Relaxed structures from a DFT study of AlH2 adsorbed on Mo(110)

They can include metastable forms and reference structures, such as a clean host or a free molecule. Learned potentials proposed many of the starting structures, and made any amorphous part.

A slab (AlH2Mo64), relaxed in rev-vdW-DF2 with the first 32 atoms held:
67
Lattice="10.9074 0 0 -3.6358 10.2836 0 0 0 22.5" pbc="T T F"
Mo 0 0 6
Mo 2.727 0 6
Mo 5.454 0 6
Mo 8.181 0 6
Mo -0.909 2.571 6
Mo 1.818 2.571 6
Mo 4.545 2.571 6
Mo 7.272 2.571 6
Mo -1.818 5.142 6
Mo 0.909 5.142 6
Mo 3.636 5.142 6
Mo 6.363 5.142 6
Mo -2.727 7.713 6
Mo 0 7.713 6
Mo 2.727 7.713 6
Mo 5.454 7.713 6
Mo 0.909 1.285 8.226
Mo 3.636 1.285 8.226
Mo 6.363 1.285 8.226
Mo 9.089 1.285 8.226
Mo 0 3.856 8.226
Mo 2.727 3.856 8.226
Mo 5.454 3.856 8.226
Mo 8.181 3.856 8.226
Mo -0.909 6.427 8.226
Mo 1.818 6.427 8.226
Mo 4.545 6.427 8.226
Mo 7.272 6.427 8.226
Mo -1.818 8.998 8.226
Mo 0.909 8.998 8.226
Mo 3.636 8.998 8.226
Mo 6.363 8.998 8.226
Mo 2.737 0.017 10.436
Mo 6.357 5.13 10.446
Mo 5.457 0.001 10.463
Mo 10.905 0.004 10.466
Mo -0.908 2.569 10.461
Mo 1.816 2.574 10.465
Mo 4.547 2.575 10.459
Mo 7.274 2.566 10.463
Mo -1.815 5.136 10.463
Mo 0.904 5.147 10.468
Mo 3.626 5.143 10.462
Mo 0.01 7.713 10.458
Mo 2.723 7.714 10.457
Mo 5.448 7.713 10.464
Mo 8.181 7.707 10.457
Mo 4.549 10.281 10.47
Mo 0.887 1.284 12.616
Mo 3.627 1.281 12.59
Mo 6.347 1.296 12.609
Mo 9.09 1.273 12.606
Mo 8.2 3.849 12.611
Mo 0 3.855 12.604
Mo 2.74 3.86 12.601
Mo 5.473 3.853 12.591
Mo 1.808 6.434 12.612
Mo 4.511 6.447 12.611
Mo 7.26 6.384 12.615
Mo -1.787 9.041 12.573
Mo 0.915 8.983 12.616
Mo 3.617 9.011 12.6
Mo -0.909 6.425 12.654
Mo 6.367 8.996 12.671
H 6.014 7.273 13.763
Al -2.528 7.672 14.677
H -2.711 7.69 16.259

A slab (AlH2Mo64), relaxed in rev-vdW-DF2 with the first 32 atoms held:
67
Lattice="10.9074 0 0 -3.6358 10.2836 0 0 0 22.5" pbc="T T F"
Mo 0 0 6
Mo 2.727 0 6
Mo 5.454 0 6
Mo 8.181 0 6
Mo -0.909 2.571 6
Mo 1.818 2.571 6
Mo 4.545 2.571 6
Mo 7.272 2.571 6
Mo -1.818 5.142 6
Mo 0.909 5.142 6
Mo 3.636 5.142 6
Mo 6.363 5.142 6
Mo -2.727 7.713 6
Mo 0 7.713 6
Mo 2.727 7.713 6
Mo 5.454 7.713 6
Mo 0.909 1.285 8.226
Mo 3.636 1.285 8.226
Mo 6.363 1.285 8.226
Mo 9.089 1.285 8.226
Mo 0 3.856 8.226
Mo 2.727 3.856 8.226
Mo 5.454 3.856 8.226
Mo 8.181 3.856 8.226
Mo -0.909 6.427 8.226
Mo 1.818 6.427 8.226
Mo 4.545 6.427 8.226
Mo 7.272 6.427 8.226
Mo -1.818 8.998 8.226
Mo 0.909 8.998 8.226
Mo 3.636 8.998 8.226
Mo 6.363 8.998 8.226
Mo 1.824 2.581 10.438
Mo 3.647 5.157 10.443
Mo 7.262 10.27 10.445
Mo 2.72 0.003 10.466
Mo 5.449 0.004 10.465
Mo 8.174 0.002 10.466
Mo -0.904 2.566 10.465
Mo 4.548 2.572 10.468
Mo 7.275 2.571 10.46
Mo -1.812 5.139 10.466
Mo 0.909 5.146 10.467
Mo 6.366 5.142 10.464
Mo -2.723 7.708 10.467
Mo -0.001 7.716 10.46
Mo 2.725 7.716 10.464
Mo 5.457 7.718 10.466
Mo 3.654 1.305 12.624
Mo 6.366 1.286 12.607
Mo 9.062 1.292 12.602
Mo 5.46 3.844 12.609
Mo 0.012 3.875 12.629
Mo 2.743 3.878 12.605
Mo 8.193 3.858 12.602
Mo -0.909 6.429 12.607
Mo 1.803 6.428 12.609
Mo 4.535 6.413 12.598
Mo 7.266 6.424 12.601
Mo -1.802 8.975 12.603
Mo 0.906 9.011 12.602
Mo 3.634 8.992 12.6
Mo 6.355 8.988 12.587
Mo 0.883 1.252 12.653
H 0.815 1.057 14.467
Al 1.788 2.546 14.722
H 1.912 2.706 16.299

A slab (AlH2Mo64), relaxed in rev-vdW-DF2 with the first 32 atoms held:
67
Lattice="10.9074 0 0 -3.6358 10.2836 0 0 0 22.5" pbc="T T F"
Mo 0 0 6
Mo 2.727 0 6
Mo 5.454 0 6
Mo 8.181 0 6
Mo -0.909 2.571 6
Mo 1.818 2.571 6
Mo 4.545 2.571 6
Mo 7.272 2.571 6
Mo -1.818 5.142 6
Mo 0.909 5.142 6
Mo 3.636 5.142 6
Mo 6.363 5.142 6
Mo -2.727 7.713 6
Mo 0 7.713 6
Mo 2.727 7.713 6
Mo 5.454 7.713 6
Mo 0.909 1.285 8.226
Mo 3.636 1.285 8.226
Mo 6.363 1.285 8.226
Mo 9.089 1.285 8.226
Mo 0 3.856 8.226
Mo 2.727 3.856 8.226
Mo 5.454 3.856 8.226
Mo 8.181 3.856 8.226
Mo -0.909 6.427 8.226
Mo 1.818 6.427 8.226
Mo 4.545 6.427 8.226
Mo 7.272 6.427 8.226
Mo -1.818 8.998 8.226
Mo 0.909 8.998 8.226
Mo 3.636 8.998 8.226
Mo 6.363 8.998 8.226
Mo 9.98 2.559 10.45
Mo 2.735 7.736 10.446
Mo 2.729 0.002 10.458
Mo 5.448 0.004 10.461
Mo 8.181 0.003 10.47
Mo 1.806 2.574 10.474
Mo 4.536 2.578 10.464
Mo 7.265 2.573 10.46
Mo -1.81 5.139 10.463
Mo 0.922 5.139 10.454
Mo 6.364 5.141 10.458
Mo 3.644 5.162 10.453
Mo -2.717 7.708 10.469
Mo 0.001 7.713 10.463
Mo 5.459 7.711 10.472
Mo -3.631 10.28 10.475
Mo 0.919 1.256 12.595
Mo 3.646 1.261 12.622
Mo 6.357 1.283 12.596
Mo 9.075 1.271 12.595
Mo -0.072 3.817 12.632
Mo 5.481 3.854 12.614
Mo 8.137 3.852 12.603
Mo -0.9 6.429 12.643
Mo 4.564 6.424 12.604
Mo 7.29 6.426 12.603
Mo 1.827 6.481 12.589
Mo -1.81 8.982 12.606
Mo 0.887 9.021 12.608
Mo 3.642 8.989 12.594
Mo 6.353 9 12.61
Mo 2.805 3.81 12.67
H 0.129 3.546 14.467
H 2.661 3.705 14.522
Al 1.28 4.909 14.565

A slab (AlH2Mo64), relaxed in rev-vdW-DF2 with the first 32 atoms held:
67
Lattice="10.9074 0 0 -3.6358 10.2836 0 0 0 22.5" pbc="T T F"
Mo 0 0 6
Mo 2.727 0 6
Mo 5.454 0 6
Mo 8.181 0 6
Mo -0.909 2.571 6
Mo 1.818 2.571 6
Mo 4.545 2.571 6
Mo 7.272 2.571 6
Mo -1.818 5.142 6
Mo 0.909 5.142 6
Mo 3.636 5.142 6
Mo 6.363 5.142 6
Mo -2.727 7.713 6
Mo 0 7.713 6
Mo 2.727 7.713 6
Mo 5.454 7.713 6
Mo 0.909 1.285 8.226
Mo 3.636 1.285 8.226
Mo 6.363 1.285 8.226
Mo 9.089 1.285 8.226
Mo 0 3.856 8.226
Mo 2.727 3.856 8.226
Mo 5.454 3.856 8.226
Mo 8.181 3.856 8.226
Mo -0.909 6.427 8.226
Mo 1.818 6.427 8.226
Mo 4.545 6.427 8.226
Mo 7.272 6.427 8.226
Mo -1.818 8.998 8.226
Mo 0.909 8.998 8.226
Mo 3.636 8.998 8.226
Mo 6.363 8.998 8.226
Mo 6.378 5.151 10.445
Mo -0.912 10.266 10.445
Mo -0.002 0.001 10.471
Mo 5.454 0.001 10.46
Mo 8.177 0.003 10.474
Mo 1.809 2.558 10.45
Mo 4.538 2.576 10.457
Mo 7.271 2.571 10.46
Mo 9.995 2.574 10.465
Mo -1.815 5.14 10.459
Mo 0.915 5.137 10.475
Mo 3.645 5.154 10.45
Mo -2.726 7.712 10.46
Mo 0.003 7.71 10.459
Mo 2.722 7.714 10.465
Mo 5.452 7.714 10.471
Mo 3.638 1.248 12.584
Mo 0.9 1.297 12.602
Mo 6.337 1.303 12.642
Mo 9.077 1.283 12.602
Mo 8.186 3.848 12.615
Mo -0.027 3.861 12.609
Mo 5.49 3.866 12.584
Mo -0.922 6.436 12.6
Mo 4.531 6.431 12.602
Mo 7.264 6.417 12.592
Mo 1.805 6.451 12.61
Mo -1.811 9.008 12.592
Mo 0.918 8.996 12.615
Mo 3.634 9.011 12.602
Mo 6.372 8.992 12.613
Mo 2.698 3.877 12.688
H 2.513 4.01 14.494
Al 4.02 2.944 14.738
H 4.227 2.8 16.306

A slab (AlH2Mo64), relaxed in rev-vdW-DF2 with the first 32 atoms held:
67
Lattice="10.9074 0 0 -3.6358 10.2836 0 0 0 22.5" pbc="T T F"
Mo 0 0 6
Mo 2.727 0 6
Mo 5.454 0 6
Mo 8.181 0 6
Mo -0.909 2.571 6
Mo 1.818 2.571 6
Mo 4.545 2.571 6
Mo 7.272 2.571 6
Mo -1.818 5.142 6
Mo 0.909 5.142 6
Mo 3.636 5.142 6
Mo 6.363 5.142 6
Mo -2.727 7.713 6
Mo 0 7.713 6
Mo 2.727 7.713 6
Mo 5.454 7.713 6
Mo 0.909 1.285 8.226
Mo 3.636 1.285 8.226
Mo 6.363 1.285 8.226
Mo 9.089 1.285 8.226
Mo 0 3.856 8.226
Mo 2.727 3.856 8.226
Mo 5.454 3.856 8.226
Mo 8.181 3.856 8.226
Mo -0.909 6.427 8.226
Mo 1.818 6.427 8.226
Mo 4.545 6.427 8.226
Mo 7.272 6.427 8.226
Mo -1.818 8.998 8.226
Mo 0.909 8.998 8.226
Mo 3.636 8.998 8.226
Mo 6.363 8.998 8.226
Mo 8.176 0.004 10.455
Mo 10.895 0.001 10.46
Mo -0.91 2.571 10.455
Mo 1.815 2.572 10.466
Mo 4.546 2.57 10.466
Mo 7.281 2.575 10.461
Mo -1.814 5.139 10.464
Mo 0.914 5.138 10.469
Mo 3.634 5.144 10.466
Mo 6.366 5.15 10.455
Mo -2.727 7.713 10.467
Mo 0.003 7.71 10.464
Mo 2.726 7.713 10.455
Mo 5.449 7.724 10.46
Mo -0.915 10.278 10.455
Mo 1.817 10.274 10.461
Mo 3.611 1.224 12.623
Mo 0.865 1.303 12.61
Mo 6.412 1.25 12.618
Mo 9.102 1.29 12.615
Mo 8.199 3.85 12.613
Mo -0.015 3.879 12.605
Mo 5.503 3.902 12.623
Mo -0.925 6.439 12.62
Mo 1.792 6.434 12.605
Mo 7.288 6.42 12.594
Mo 4.514 6.462 12.61
Mo -1.805 8.985 12.594
Mo 0.922 8.983 12.613
Mo 3.636 8.984 12.615
Mo 6.358 9.002 12.591
Mo 2.708 3.869 12.681
H 2.319 2.129 13.72
H 4.219 4.817 13.721
Al 4.876 2.338 14.61
